Relaxed structures from a DFT study of H on O's site in HfZrO4 (P21)

They can include metastable forms and reference structures, such as a clean host or a free molecule. Learned potentials proposed many of the starting structures, and made any amorphous part.

A periodic cell (HHf32O127Zr32, atomic moments summing to 0.7 μB), relaxed in r2SCAN:
192
Lattice="10.1016 -10.1551 -0.0009 -10.1016 -10.1551 0.0009 -10.097 0 -10.5312" pbc="T T T"
Hf -13.974 -15.23 -10.361
Hf -8.929 -15.214 -10.366
Hf -19.06 -10.195 -10.405
Hf -13.98 -10.152 -10.359
Hf -3.872 -10.152 -10.363
Hf -8.924 -10.147 -10.363
Hf -13.976 -5.079 -10.355
Hf -8.921 -5.067 -10.357
O -7.908 -17.018 -9.817
O -2.866 -11.961 -9.84
O -12.942 -11.95 -9.831
O -7.895 -11.949 -9.834
O -12.952 -6.878 -9.831
O -7.894 -6.873 -9.832
O -2.839 -6.875 -9.836
O -7.883 -1.765 -9.845
O -10.184 -19.026 -9.327
O -5.245 -13.956 -9.331
O -10.296 -13.945 -9.333
O -15.347 -8.894 -9.337
O -10.294 -8.874 -9.335
O -5.235 -8.879 -9.333
O -10.29 -3.795 -9.332
O -5.24 -3.806 -9.337
O -15.327 -11.437 -9.154
O -0.226 -11.415 -9.172
O -10.298 -16.477 -9.13
O -5.238 -16.501 -9.12
O -10.277 -11.412 -9.129
O -5.23 -11.415 -9.128
O -10.28 -6.337 -9.127
O -5.226 -6.342 -9.126
H -7.889 -19.421 -8.647
O -12.996 -14.521 -8.61
O -7.949 -14.52 -8.609
O -2.888 -14.52 -8.607
O -12.993 -9.45 -8.607
O -7.939 -9.445 -8.611
O -2.861 -9.434 -8.622
O -7.931 -4.364 -8.62
Zr -13.974 -12.678 -8.066
Zr -8.915 -12.675 -8.064
Zr -3.863 -12.679 -8.065
Zr -13.98 -7.622 -8.053
Zr -8.914 -7.603 -8.066
Zr -3.86 -7.601 -8.066
Zr -8.911 -2.491 -8.066
Zr -8.938 -17.675 -8.047
Zr -11.296 -15.199 -7.728
Zr -6.231 -15.207 -7.731
Zr -16.389 -10.212 -7.744
Zr -11.284 -10.142 -7.734
Zr -6.23 -10.14 -7.733
Zr -1.165 -10.143 -7.734
Zr -11.275 -5.059 -7.731
Zr -6.236 -5.056 -7.73
O -7.223 -17.022 -7.181
O -12.254 -11.988 -7.191
O -7.203 -11.98 -7.191
O -2.152 -11.98 -7.192
O -12.263 -6.905 -7.189
O -7.202 -6.911 -7.192
O -2.151 -6.9 -7.191
O -7.146 -1.955 -7.194
O -4.865 -13.951 -6.668
O -9.918 -13.949 -6.67
O -14.983 -8.872 -6.651
O -9.917 -8.877 -6.672
O -4.861 -8.88 -6.672
O 0.203 -8.867 -6.693
O -9.915 -3.795 -6.659
O -4.849 -3.808 -6.66
O -9.91 -16.479 -6.465
O -4.862 -16.486 -6.465
O -14.959 -11.409 -6.48
O -9.903 -11.412 -6.465
O -4.851 -11.412 -6.465
O 0.187 -11.413 -6.46
O -9.902 -6.337 -6.465
O -4.847 -6.344 -6.462
O -7.251 -14.473 -5.965
O -2.201 -14.488 -5.966
O -12.304 -9.409 -5.967
O -7.248 -9.411 -5.962
O -2.19 -9.41 -5.969
O 2.81 -9.413 -6.032
O -2.197 -4.332 -5.961
O -7.232 -4.373 -5.94
Hf -6.221 -17.771 -5.454
Hf -11.275 -12.683 -5.435
Hf -6.219 -12.681 -5.437
Hf -1.173 -12.694 -5.433
Hf -11.277 -7.607 -5.443
Hf -6.22 -7.609 -5.436
Hf -1.176 -7.608 -5.438
Hf -6.216 -2.553 -5.429
Hf -8.92 -15.222 -5.095
Hf -3.878 -15.226 -5.097
Hf 1.166 -10.151 -5.095
Hf -13.993 -10.141 -5.109
Hf -8.927 -10.147 -5.096
Hf -3.873 -10.146 -5.098
Hf -8.927 -5.073 -5.093
Hf -3.875 -5.077 -5.092
O -2.85 -17.026 -4.564
O -7.898 -11.948 -4.568
O -2.851 -11.948 -4.568
O 2.199 -11.95 -4.575
O -7.9 -6.881 -4.561
O -2.846 -6.877 -4.564
O 2.201 -6.875 -4.572
O -2.852 -1.79 -4.571
O -5.246 -13.952 -4.067
O -0.195 -13.955 -4.061
O -10.298 -8.876 -4.072
O -5.245 -8.879 -4.068
O -0.198 -8.876 -4.075
O 4.838 -8.878 -4.068
O -5.239 -3.811 -4.055
O -0.19 -3.799 -4.071
O -5.234 -16.495 -3.867
O -0.184 -16.495 -3.861
O -10.283 -11.416 -3.865
O -5.233 -11.412 -3.863
O -0.182 -11.417 -3.861
O 4.871 -11.418 -3.866
O -5.23 -6.345 -3.856
O -0.179 -6.339 -3.864
O 2.163 -9.446 -3.359
O -2.904 -19.594 -3.346
O -7.943 -14.523 -3.346
O -2.895 -14.524 -3.342
O 2.157 -14.526 -3.335
O -7.947 -9.449 -3.328
O -2.894 -9.445 -3.343
O -2.887 -4.368 -3.342
Zr -3.871 -17.755 -2.801
Zr -8.916 -12.685 -2.807
Zr -3.866 -12.679 -2.802
Zr 1.185 -12.681 -2.801
Zr -8.919 -7.602 -2.799
Zr -3.871 -7.608 -2.792
Zr 1.187 -7.603 -2.803
Zr -3.869 -2.529 -2.802
Zr -6.233 -15.222 -2.469
Zr -1.185 -15.22 -2.466
Zr -11.298 -10.141 -2.486
Zr -6.235 -10.145 -2.464
Zr -1.184 -10.141 -2.466
Zr 3.87 -10.144 -2.47
Zr -6.234 -5.073 -2.46
Zr -1.18 -5.065 -2.467
O -2.155 -17.067 -1.919
O -7.21 -11.98 -1.927
O -2.156 -11.983 -1.926
O 2.896 -11.985 -1.927
O -7.211 -6.919 -1.91
O -2.158 -6.907 -1.926
O 2.897 -6.909 -1.926
O -2.159 -1.828 -1.928
O -4.867 -13.958 -1.407
O 0.181 -13.956 -1.404
O -9.932 -8.884 -1.417
O -4.886 -8.881 -1.403
O 0.183 -8.879 -1.409
O 5.238 -8.88 -1.405
O -4.87 -3.804 -1.402
O 0.18 -3.796 -1.405
O -4.855 -16.494 -1.201
O 0.194 -16.497 -1.194
O -9.908 -11.418 -1.217
O -4.851 -11.417 -1.211
O 0.197 -11.415 -1.201
O 5.246 -11.416 -1.203
O -4.86 -6.344 -1.189
O 0.197 -6.338 -1.2
O -2.202 -14.487 -0.7
O 2.847 -14.488 -0.698
O -2.205 -9.41 -0.703
O 2.85 -9.41 -0.705
O 7.915 -9.418 -0.692
O -2.204 -4.342 -0.697
O 2.849 -4.332 -0.708
O -7.262 -9.427 -0.639
Hf -1.166 -17.773 -0.171
Hf -6.213 -12.692 -0.176
Hf -1.175 -12.684 -0.172
Hf 3.88 -12.688 -0.172
Hf -1.177 -7.608 -0.17
Hf 3.879 -7.611 -0.169
Hf -1.188 -2.541 -0.17
Hf -6.229 -7.613 -0.145

A periodic cell (HHf16O63Zr16, charge -3), relaxed in r2SCAN:
96
Lattice="-0.0046 0 10.5321 10.0993 0 5.2652 -0.0023 10.1551 5.266" pbc="T T T"
H 1.795 0.182 2.154
Zr 1.559 2.181 2.376
Zr 3.809 0.091 2.668
O 2.825 3.492 3.486
O 5.22 1.276 3.841
O 0.18 6.391 3.819
O 0.141 1.294 3.88
O 0.061 3.916 4.192
O 2.721 0.91 4.42
O 7.898 0.768 4.56
O 2.84 5.911 4.581
Hf 3.869 2.59 5.054
Hf 6.222 0.014 5.403
Hf 1.139 0.073 5.408
Hf 1.2 5.082 5.421
O 2.229 3.325 6.034
O 7.24 3.275 5.977
O 2.232 8.406 5.965
O 4.83 1.274 6.414
O 4.864 6.352 6.441
O 9.872 1.245 6.501
O 4.852 3.811 6.688
O 2.164 0.752 7.146
O 7.18 0.698 7.184
O 2.165 5.806 7.207
O 7.21 5.779 7.197
Zr 6.215 7.628 7.724
Zr 1.2 7.658 7.718
Zr 6.192 2.548 7.766
Zr 1.183 2.577 7.761
Zr 3.884 0.004 7.999
Zr 8.934 0.045 8.037
Zr 3.847 5.044 8.115
Zr 8.956 5.041 8.053
O 7.908 3.237 8.606
O 2.908 8.341 8.583
O 7.939 8.351 8.583
O 2.852 3.22 8.713
O 5.222 1.237 9.089
O 0.184 1.305 9.147
O 5.2 6.346 9.089
O 0.159 6.391 9.099
O 5.243 3.809 9.343
O 0.201 8.915 9.302
O 5.272 8.884 9.318
O 0.218 3.848 9.359
O 2.885 0.555 9.757
O 7.905 0.743 9.809
O 7.861 5.85 9.82
O 2.811 5.886 9.812
Hf 3.87 7.645 10.322
Hf 8.923 7.609 10.325
Hf 8.935 2.565 10.35
Hf 3.65 2.317 10.541
Hf 1.171 0.017 10.727
Hf 6.201 5.038 10.683
Hf 1.168 5.118 10.76
O 7.259 8.367 11.208
O 2.223 8.473 11.195
O 7.287 3.305 11.254
O 2.331 3.587 11.395
O 4.993 1.236 11.666
O 9.898 1.313 11.746
O 9.926 6.349 11.689
O 4.874 6.355 11.674
O 4.883 8.882 11.898
O 9.886 8.858 11.889
O 4.927 3.811 12.023
O 9.941 3.824 12.001
O 7.249 0.704 12.435
O 7.231 5.805 12.449
O 2.176 5.971 12.437
Zr 6.25 2.547 13.015
Zr 6.245 7.617 12.963
Zr 1.172 7.703 12.983
Zr 8.921 0.039 13.339
Zr 3.816 5.109 13.3
Zr 8.925 5.1 13.324
O 2.915 8.321 13.831
O 7.956 3.272 13.902
O 7.942 8.331 13.857
O 5.232 6.345 14.363
O 5.279 8.874 14.542
O 5.263 3.811 14.627
O 0.188 8.92 14.553
O 7.896 5.83 15.102
Hf 3.899 7.643 15.599
Hf 8.93 7.638 15.6
Hf 8.962 2.587 15.681
Hf 6.254 10.132 15.915
Hf 6.23 5.081 15.982
O 7.254 8.335 16.48
O 9.895 6.407 16.992
O 4.882 8.879 17.139
O 9.881 3.849 17.153
O 9.899 8.943 17.151

A periodic cell (HHf32O127Zr32, charge -3), relaxed in r2SCAN:
192
Lattice="10.1016 -10.1551 -0.0009 -10.1016 -10.1551 0.0009 -10.097 0 -10.5312" pbc="T T T"
Hf -16.569 -7.859 -10.501
Hf -13.941 -10.176 -10.396
Hf -8.922 -10.118 -10.361
Hf -3.867 -10.148 -10.355
Hf -14.008 -5.116 -10.354
Hf -13.959 -15.229 -10.34
Hf -8.936 -15.199 -10.292
Hf -19.043 -10.152 -10.331
Hf -8.92 -5.059 -10.344
O -12.932 -11.971 -9.83
O -2.863 -11.951 -9.839
O -7.888 -11.876 -9.833
O -12.915 -6.861 -9.807
O -7.888 -6.859 -9.813
O -2.87 -6.898 -9.837
O -7.888 -1.784 -9.827
O -7.786 -16.737 -9.652
O -5.234 -13.951 -9.361
O -15.22 -8.934 -9.371
O -10.298 -13.903 -9.31
O -5.255 -8.879 -9.338
O -0.218 -8.908 -9.279
O -10.28 -8.848 -9.321
O -10.29 -3.8 -9.332
O -5.243 -3.807 -9.333
O -10.341 -16.456 -9.191
O -15.314 -11.438 -9.173
O -0.228 -11.446 -9.16
O -10.284 -11.374 -9.135
O -5.235 -11.415 -9.115
O -10.265 -6.325 -9.102
O -5.237 -6.339 -9.113
O -5.182 -16.503 -9.05
O -12.995 -14.538 -8.592
O -2.879 -14.506 -8.598
O -7.921 -14.342 -8.611
O -12.95 -9.454 -8.616
O -2.913 -9.454 -8.595
O -7.938 -9.414 -8.603
O -7.943 -4.351 -8.595
H 1.801 -9.999 -8.367
Zr -8.541 -18.15 -8.141
Zr -13.97 -12.676 -8.059
Zr -3.865 -12.688 -8.067
Zr -3.868 -7.606 -8.062
Zr -8.913 -2.485 -8.061
Zr -8.927 -12.62 -8.048
Zr -13.974 -7.619 -8.048
Zr -8.912 -7.586 -8.048
Zr -16.397 -10.084 -7.834
Zr -11.24 -15.265 -7.73
Zr -6.29 -15.218 -7.748
Zr -11.281 -10.122 -7.719
Zr -6.231 -10.127 -7.728
Zr -1.162 -10.11 -7.725
Zr -11.285 -5.052 -7.731
Zr -6.235 -5.05 -7.728
O -12.257 -11.958 -7.19
O -2.157 -11.989 -7.187
O -7.215 -11.915 -7.166
O -12.25 -6.894 -7.175
O -7.211 -6.887 -7.17
O -2.195 -6.91 -7.178
O -7.188 -1.853 -7.191
O -7.273 -16.847 -7.043
O -4.878 -13.952 -6.673
O -9.923 -13.92 -6.68
O -14.987 -8.882 -6.661
O -9.919 -8.856 -6.652
O -4.881 -8.865 -6.663
O -9.918 -3.787 -6.67
O -4.877 -3.799 -6.677
O 0.142 -8.87 -6.621
O -14.933 -11.424 -6.453
O -4.844 -11.402 -6.468
O 0.194 -11.411 -6.467
O -4.832 -16.499 -6.431
O -9.911 -11.387 -6.449
O -9.898 -6.325 -6.446
O -4.863 -6.327 -6.448
O 0.06 -6.254 -6.341
O 2.73 -9.287 -6.077
O -2.2 -14.484 -5.955
O -12.315 -9.382 -5.958
O -7.261 -9.382 -5.956
O -2.223 -9.406 -5.966
O -7.251 -4.332 -5.957
O -2.233 -4.292 -5.961
O -7.269 -14.397 -5.94
Hf -6.236 -17.734 -5.465
Hf -11.284 -12.687 -5.439
Hf -6.224 -12.669 -5.44
Hf -1.172 -12.683 -5.442
Hf -11.273 -7.593 -5.425
Hf -6.223 -7.594 -5.422
Hf -1.184 -7.589 -5.424
Hf -6.214 -2.52 -5.449
Hf -8.921 -15.231 -5.11
Hf -3.885 -15.221 -5.094
Hf -13.998 -10.139 -5.107
Hf -8.931 -10.13 -5.076
Hf -3.87 -10.14 -5.091
Hf 1.142 -10.11 -5.102
Hf -8.92 -5.059 -5.082
Hf -3.875 -5.063 -5.082
O -2.839 -11.947 -4.564
O 2.211 -11.918 -4.578
O -2.851 -1.781 -4.558
O -2.839 -17.015 -4.547
O -7.89 -11.907 -4.548
O -7.896 -6.86 -4.537
O -2.862 -6.846 -4.536
O 2.213 -6.845 -4.513
O -5.241 -13.949 -4.066
O -0.188 -13.943 -4.072
O -5.241 -8.871 -4.073
O 4.837 -8.87 -4.074
O -5.243 -3.793 -4.066
O -0.194 -3.797 -4.072
O -10.308 -8.865 -4.05
O -0.207 -8.861 -4.038
O -0.184 -16.479 -3.854
O -10.29 -11.404 -3.865
O -5.212 -11.427 -3.877
O -0.179 -11.405 -3.867
O 4.863 -11.402 -3.861
O -5.222 -16.483 -3.84
O -5.261 -6.344 -3.844
O -0.17 -6.336 -3.791
O 2.169 -9.421 -3.372
O -2.904 -19.59 -3.335
O -7.949 -14.517 -3.32
O -2.884 -14.52 -3.336
O 2.159 -14.521 -3.335
O -7.947 -9.429 -3.328
O -2.893 -9.448 -3.332
O -2.891 -4.351 -3.33
Zr -3.852 -17.747 -2.786
Zr -8.923 -12.676 -2.798
Zr -3.856 -12.687 -2.8
Zr 1.197 -12.673 -2.804
Zr -8.92 -7.588 -2.773
Zr 1.193 -7.582 -2.781
Zr -3.886 -2.523 -2.799
Zr -3.908 -7.594 -2.743
Zr -6.239 -15.206 -2.46
Zr -1.177 -15.213 -2.452
Zr -6.213 -10.164 -2.498
Zr -11.293 -10.136 -2.451
Zr -1.178 -10.127 -2.47
Zr 3.867 -10.121 -2.47
Zr -1.191 -5.065 -2.452
Zr -6.244 -5.11 -2.394
O -7.177 -12.055 -1.953
O -2.145 -17.05 -1.899
O -2.153 -11.969 -1.923
O 2.886 -11.945 -1.93
O -2.155 -6.911 -1.909
O 2.897 -6.883 -1.897
O -2.175 -1.824 -1.917
O -7.245 -6.956 -1.819
O -4.86 -13.964 -1.4
O 0.16 -13.925 -1.416
O -9.925 -8.867 -1.383
O -4.87 -8.918 -1.415
O 0.194 -8.868 -1.398
O 5.232 -8.867 -1.405
O -4.894 -3.792 -1.41
O 0.176 -3.8 -1.395
O -4.85 -16.49 -1.186
O 0.222 -16.471 -1.199
O -9.917 -11.417 -1.232
O -4.825 -11.445 -1.231
O 0.208 -11.397 -1.202
O 5.234 -11.405 -1.196
O -4.835 -6.332 -1.207
O 0.198 -6.331 -1.164
O -2.2 -14.477 -0.693
O 2.811 -14.424 -0.718
O -7.207 -9.645 -0.733
O -2.171 -9.402 -0.699
O 2.842 -9.375 -0.713
O 7.9 -9.415 -0.687
O -2.219 -4.341 -0.687
O 2.856 -4.337 -0.675
Hf -6.207 -12.676 -0.177
Hf -1.157 -12.675 -0.173
Hf 3.862 -12.679 -0.163
Hf -1.17 -7.597 -0.156
Hf 3.885 -7.592 -0.161
Hf -1.186 -2.537 -0.17
Hf -1.126 -17.737 -0.116

A periodic cell (HHf32O127Zr32, charge -2, atomic moments summing to 0.7 μB), relaxed in r2SCAN:
192
Lattice="10.1016 -10.1551 -0.0009 -10.1016 -10.1551 0.0009 -10.097 0 -10.5312" pbc="T T T"
Hf -19.043 -10.196 -10.366
Hf -13.962 -10.167 -10.376
Hf -3.864 -10.156 -10.364
Hf -8.925 -10.136 -10.364
Hf -8.928 -15.266 -10.303
Hf -13.954 -15.241 -10.344
Hf -13.982 -5.093 -10.346
Hf -8.917 -5.057 -10.346
O -2.889 -11.978 -9.86
O -7.866 -16.974 -9.775
O -12.932 -11.962 -9.833
O -7.887 -11.915 -9.837
O -12.935 -6.868 -9.818
O -7.89 -6.863 -9.824
O -2.87 -6.907 -9.846
O -7.873 -1.768 -9.847
O -15.261 -8.888 -9.39
O -5.234 -13.956 -9.346
O -10.271 -13.927 -9.326
O -10.293 -8.865 -9.332
O -5.243 -8.887 -9.343
O -0.099 -8.886 -9.313
O -10.291 -3.801 -9.336
O -5.232 -3.812 -9.338
O -10.366 -16.461 -9.21
O -0.288 -11.455 -9.218
O -15.321 -11.44 -9.177
O -5.217 -16.506 -9.088
O -10.277 -11.399 -9.132
O -5.238 -11.418 -9.126
H -17.684 -9.196 -9.109
O -10.27 -6.334 -9.119
O -5.234 -6.346 -9.119
O -12.978 -14.535 -8.604
O -2.884 -14.518 -8.604
O -7.914 -14.449 -8.619
O -12.975 -9.459 -8.611
O -2.872 -9.451 -8.623
O -7.942 -9.429 -8.616
O -7.929 -4.339 -8.617
Zr -13.971 -12.681 -8.068
Zr -8.917 -12.664 -8.065
Zr -3.862 -12.678 -8.073
Zr -8.916 -7.599 -8.062
Zr -3.86 -7.615 -8.069
Zr -8.931 -2.431 -8.075
Zr -8.575 -18.203 -7.962
Zr -13.979 -7.636 -8.046
Zr -16.477 -10.176 -7.822
Zr -11.233 -15.274 -7.746
Zr -6.241 -15.199 -7.724
Zr -11.284 -10.14 -7.731
Zr -6.235 -10.137 -7.739
Zr -1.134 -10.139 -7.742
Zr -11.27 -5.052 -7.738
Zr -6.243 -5.052 -7.737
O -12.262 -11.97 -7.192
O -7.209 -11.955 -7.182
O -2.156 -11.993 -7.199
O -12.25 -6.906 -7.194
O -7.213 -6.898 -7.19
O -2.183 -6.908 -7.181
O -7.177 -1.91 -7.18
O -7.2 -16.898 -7.099
O -9.913 -13.947 -6.683
O -4.861 -13.942 -6.662
O -15.033 -8.872 -6.67
O -9.925 -8.873 -6.668
O -4.884 -8.875 -6.681
O -9.911 -3.79 -6.67
O -4.865 -3.805 -6.675
O 0.107 -8.886 -6.598
O -14.963 -11.415 -6.476
O -9.911 -11.411 -6.464
O -4.851 -11.405 -6.473
O -9.9 -6.333 -6.465
O -4.86 -6.339 -6.455
O -4.811 -16.484 -6.447
O 0.166 -11.428 -6.446
O 0.127 -6.31 -6.389
O 2.678 -9.229 -6.093
O -2.193 -14.495 -5.964
O -12.328 -9.387 -5.974
O -7.265 -9.396 -5.973
O -2.232 -9.406 -5.978
O -2.212 -4.319 -5.963
O -7.257 -14.429 -5.949
O -7.235 -4.359 -5.949
Hf -6.21 -17.725 -5.447
Hf -11.288 -12.699 -5.445
Hf -6.222 -12.672 -5.435
Hf -1.182 -12.698 -5.439
Hf -11.28 -7.6 -5.444
Hf -6.227 -7.6 -5.438
Hf -1.185 -7.595 -5.433
Hf -6.217 -2.536 -5.443
Hf -8.927 -15.235 -5.112
Hf -3.871 -15.217 -5.089
Hf -14.012 -10.142 -5.125
Hf -8.937 -10.143 -5.097
Hf -3.876 -10.143 -5.106
Hf 1.131 -10.132 -5.085
Hf -8.927 -5.062 -5.103
Hf -3.874 -5.07 -5.099
O -2.839 -17.018 -4.552
O -2.853 -11.95 -4.571
O -7.896 -11.925 -4.561
O 2.209 -11.913 -4.579
O -7.901 -6.865 -4.563
O -2.858 -1.787 -4.575
O -2.862 -6.859 -4.55
O 2.216 -6.843 -4.527
O -5.242 -13.95 -4.064
O -0.19 -13.949 -4.069
O -10.309 -8.873 -4.071
O -5.249 -8.873 -4.083
O 4.831 -8.879 -4.078
O -5.24 -3.801 -4.066
O -0.192 -3.802 -4.077
O -0.214 -8.869 -4.037
O -5.218 -16.488 -3.851
O -0.182 -16.488 -3.87
O -10.291 -11.414 -3.87
O -5.231 -11.419 -3.871
O -0.188 -11.413 -3.857
O 4.865 -11.411 -3.868
O -5.242 -6.341 -3.845
O -0.176 -6.341 -3.82
O -7.951 -9.435 -3.357
O 2.164 -9.431 -3.373
O -2.907 -19.595 -3.348
O -7.942 -14.51 -3.332
O -2.88 -14.512 -3.34
O 2.162 -14.507 -3.349
O -2.899 -9.446 -3.342
O -2.888 -4.357 -3.341
Zr -3.851 -17.755 -2.789
Zr -8.921 -12.68 -2.81
Zr -3.865 -12.676 -2.802
Zr 1.183 -12.679 -2.801
Zr -8.923 -7.6 -2.798
Zr -3.883 -7.604 -2.786
Zr 1.189 -7.59 -2.788
Zr -3.877 -2.525 -2.808
Zr -6.238 -15.214 -2.465
Zr -1.173 -15.221 -2.461
Zr -11.297 -10.134 -2.471
Zr -6.24 -10.143 -2.487
Zr -1.187 -10.132 -2.461
Zr 3.866 -10.136 -2.472
Zr -1.186 -5.066 -2.465
Zr -6.247 -5.073 -2.446
O -2.148 -17.055 -1.906
O -7.202 -11.994 -1.932
O -2.157 -11.976 -1.923
O 2.888 -11.974 -1.931
O -7.219 -6.914 -1.909
O -2.168 -6.906 -1.916
O 2.897 -6.895 -1.909
O -2.169 -1.826 -1.933
O -4.862 -13.958 -1.407
O 0.173 -13.949 -1.413
O -9.934 -8.874 -1.407
O -4.877 -8.896 -1.435
O 0.187 -8.875 -1.399
O 5.233 -8.877 -1.411
O -4.873 -3.808 -1.41
O 0.175 -3.8 -1.407
O -4.853 -16.493 -1.193
O 0.223 -16.493 -1.223
O -9.907 -11.423 -1.231
O -4.844 -11.423 -1.225
O 0.2 -11.41 -1.2
O 5.233 -11.415 -1.207
O -4.878 -6.356 -1.166
O 0.195 -6.334 -1.181
O -2.197 -14.487 -0.699
O 2.834 -14.478 -0.707
O -7.265 -9.436 -0.749
O -2.194 -9.399 -0.702
O 2.842 -9.394 -0.715
O 7.91 -9.426 -0.693
O -2.212 -4.354 -0.696
O 2.852 -4.33 -0.699
Hf -6.199 -12.691 -0.182
Hf -1.16 -12.694 -0.171
Hf 3.869 -12.696 -0.171
Hf -1.175 -7.598 -0.163
Hf 3.885 -7.603 -0.167
Hf -1.193 -2.544 -0.184
Hf -1.124 -17.75 -0.133
Hf -6.266 -7.648 -0.127

A periodic cell (HHf16O63Zr16, charge -2, atomic moments summing to 0.7 μB), relaxed in r2SCAN:
96
Lattice="-0.0046 0 10.5321 10.0993 0 5.2652 -0.0023 10.1551 5.266" pbc="T T T"
Zr 1.247 2.597 2.459
Zr 3.609 0.023 2.652
O 2.908 3.321 3.371
O 0.178 1.294 3.86
O 5.216 1.279 3.866
O 0.198 6.368 3.879
O 0.183 3.844 4.119
O 2.775 0.805 4.52
O 7.913 0.743 4.586
O 2.885 5.795 4.586
Hf 3.889 2.536 5.083
Hf 1.162 0.025 5.435
Hf 6.204 0 5.393
Hf 1.2 5.098 5.472
O 2.148 8.171 5.896
O 2.218 3.284 5.984
O 7.267 3.267 5.983
O 4.854 1.266 6.457
O 10.008 1.269 6.502
O 4.867 6.334 6.481
O 4.886 3.799 6.706
O 2.163 0.711 7.175
O 7.224 0.704 7.181
O 2.155 5.744 7.236
O 7.217 5.786 7.215
H 1.664 9.865 7.552
Zr 1.189 7.68 7.734
Zr 6.235 2.534 7.76
Zr 1.191 2.552 7.755
Zr 6.2 7.654 7.751
Zr 3.879 0.005 8.047
Zr 8.938 0.023 8.058
Zr 3.863 5.061 8.105
Zr 8.925 5.097 8.092
O 2.894 3.217 8.639
O 7.94 3.252 8.623
O 2.966 8.198 8.592
O 7.969 8.316 8.608
O 0.18 1.313 9.133
O 5.235 1.251 9.11
O 5.25 6.319 9.138
O 0.19 6.378 9.152
O 5.298 8.858 9.321
O 0.206 3.841 9.353
O 5.236 3.78 9.387
O 0.173 8.901 9.35
O 2.856 0.702 9.788
O 7.907 0.745 9.827
O 2.867 5.805 9.867
O 7.907 5.802 9.858
Hf 3.903 7.622 10.349
Hf 3.812 2.462 10.441
Hf 8.939 2.552 10.372
Hf 8.948 7.633 10.359
Hf 6.227 5.045 10.719
Hf 1.165 5.13 10.719
O 2.197 3.38 11.245
O 7.238 8.336 11.221
O 2.21 8.379 11.214
O 7.272 3.275 11.258
O 4.931 1.259 11.696
O 9.907 1.286 11.738
O 4.869 6.342 11.736
O 9.905 6.347 11.753
O 4.874 8.89 11.911
O 9.822 8.861 11.891
O 4.88 3.788 11.994
O 9.931 3.813 11.966
O 7.238 0.683 12.468
O 2.16 5.825 12.478
O 7.214 5.777 12.481
Zr 6.234 2.502 13.039
Zr 6.252 7.633 12.981
Zr 1.19 7.661 13.02
Zr 3.881 5.105 13.342
Zr 8.932 5.094 13.345
Zr 8.955 0.016 13.365
O 7.956 3.243 13.902
O 2.938 8.302 13.851
O 7.946 8.321 13.884
O 5.258 6.354 14.408
O 5.259 3.821 14.633
O 0.238 8.916 14.594
O 5.277 8.889 14.562
O 7.915 5.813 15.124
Hf 8.961 2.537 15.644
Hf 3.917 7.605 15.62
Hf 8.922 7.625 15.643
Hf 6.241 5.067 16.002
Hf 6.233 10.143 15.967
Hf 1.292 10.107 16.135
O 7.246 8.344 16.509
O 9.9 6.381 17.029
O 4.846 8.862 17.136
O 9.899 3.831 17.201
O 9.918 8.906 17.202

A periodic cell (HHf16O63Zr16, charge +1), relaxed in HSE06:
96
Lattice="-0.0046 0 10.5321 10.0993 0 5.2652 -0.0023 10.1551 5.266" pbc="T T T"
H 2.197 0.738 1.931
Zr 1.138 2.62 2.494
O 2.876 3.244 3.332
O 0.196 1.273 3.823
O 5.261 1.27 3.879
O 0.169 6.354 3.85
O 0.187 3.819 4.049
O 2.843 0.744 4.482
O 7.939 0.716 4.572
O 2.846 5.826 4.55
Hf 3.872 2.541 5.101
Hf 1.172 5.089 5.441
Hf 6.245 0.008 5.458
O 2.19 3.283 5.969
O 7.237 3.266 5.97
O 2.208 8.416 6.002
O 4.86 1.27 6.481
O 10.025 1.279 6.468
O 4.862 6.346 6.466
O 4.867 3.811 6.679
O 2.187 0.73 7.174
O 7.248 0.742 7.186
O 2.176 5.817 7.18
O 7.216 5.798 7.18
Zr 1.178 2.548 7.723
Zr 6.229 2.553 7.736
Zr 1.183 7.621 7.737
Zr 6.242 7.607 7.721
Zr 3.866 0.003 8.072
Zr 3.864 5.083 8.06
Zr 8.902 5.096 8.061
Zr 3.955 10.131 8.115
O 2.862 3.264 8.617
O 7.925 3.265 8.609
O 7.923 8.332 8.602
O 2.871 8.369 8.609
O 0.167 1.262 9.086
O 5.221 1.274 9.134
O 0.176 6.347 9.113
O 5.22 6.359 9.114
O 0.178 3.803 9.325
O 5.23 3.819 9.319
O 0.188 8.891 9.32
O 5.234 8.906 9.322
O 7.911 0.735 9.826
O 2.85 5.819 9.821
O 7.898 5.817 9.819
O 2.839 0.741 9.871
Hf 3.862 2.549 10.365
Hf 8.907 2.54 10.362
Hf 3.866 7.611 10.366
Hf 8.902 7.607 10.363
Hf 6.218 0.003 10.704
Hf 1.166 5.077 10.69
Hf 6.215 5.08 10.699
Hf 1.177 10.151 10.699
O 7.229 3.27 11.242
O 2.193 8.355 11.241
O 7.231 8.352 11.243
O 2.172 3.249 11.262
O 9.912 1.271 11.72
O 4.851 6.352 11.74
O 9.909 6.361 11.739
O 4.801 1.261 11.783
O 4.861 3.813 11.941
O 9.913 3.815 11.941
O 9.927 8.901 11.94
O 4.869 8.893 11.956
O 7.197 0.731 12.457
O 2.159 5.785 12.452
O 7.214 5.795 12.452
Zr 6.228 2.558 13.001
Zr 1.179 7.61 12.99
Zr 6.228 7.614 13.007
Zr 8.893 0 13.304
Zr 3.859 5.086 13.329
Zr 8.906 5.082 13.329
Zr 8.917 10.152 13.335
O 7.918 3.256 13.882
O 7.925 8.343 13.868
O 2.853 8.354 13.888
O 5.216 6.351 14.382
O 5.217 3.811 14.586
O 0.169 8.885 14.579
O 5.226 8.889 14.598
O 7.899 5.821 15.083
Hf 8.916 2.531 15.625
Hf 3.865 7.618 15.634
Hf 8.917 7.617 15.624
Hf 1.135 10.117 15.89
Hf 6.222 5.071 15.957
O 7.244 8.365 16.503
O 9.908 6.352 16.998
O 9.895 3.822 17.21
O 4.88 8.88 17.218
O 9.924 8.891 17.208
